Relaxed structures: I4/mmm MoSi2(001) on Fm-3m HfN(100)

1 cell of MoSi2(001) on 1 of HfN(100), with [010] along [011]; the film is strained by −0.2% and −0.2% in the plane and +0.3% along its normal. The learned potential PET-MAD placed the film on the substrate, for up to three pairs of terminations. DFT then relaxed up to 6 Å on each side of the interface, with the rest of the substrate held and the rest of the film rigid, and the same atoms of each slab alone.

The interface (6 Hf, 3 Mo, 6 N and 6 Si atoms), relaxed in r2SCAN+rVV10:
21
Lattice="3.192 0 0 0 3.192 0 0 0 38.4" pbc="T T F"
N 0.007 0 7.187
Hf 1.601 1.596 7.388
N 1.6 1.595 9.527
Hf 0.002 3.191 9.548
N 0 0 11.8
Hf 1.596 1.596 11.8
Hf 3.191 0.001 14.03
N 1.595 1.597 14.062
N 3.191 0.001 16.357
Hf 1.595 1.597 16.405
N 1.595 1.598 18.449
Hf 3.19 0.001 18.953
Si 1.594 0.005 21.118
Mo 3.19 1.6 22.351
Si 1.594 0.004 23.624
Si 3.189 1.599 24.94
Mo 1.593 0.003 26.263
Si 3.189 1.599 27.535
Si 1.594 0.002 28.84
Mo 3.189 1.597 30.096
Si 1.596 0 31.339

The strained slab of I4/mmm MoSi2(001) alone (3 Mo and 6 Si atoms), relaxed in r2SCAN+rVV10:
9
Lattice="3.192 0 0 0 3.192 0 0 0 24" pbc="T T F"
Si 1.592 0.005 6.927
Mo 3.188 1.601 8.113
Si 1.592 0.005 9.403
Si 3.188 1.601 10.702
Mo 1.592 0.005 12.002
Si 3.188 1.601 13.274
Si 1.593 0.004 14.579
Mo 3.188 1.599 15.835
Si 1.595 0.002 17.078
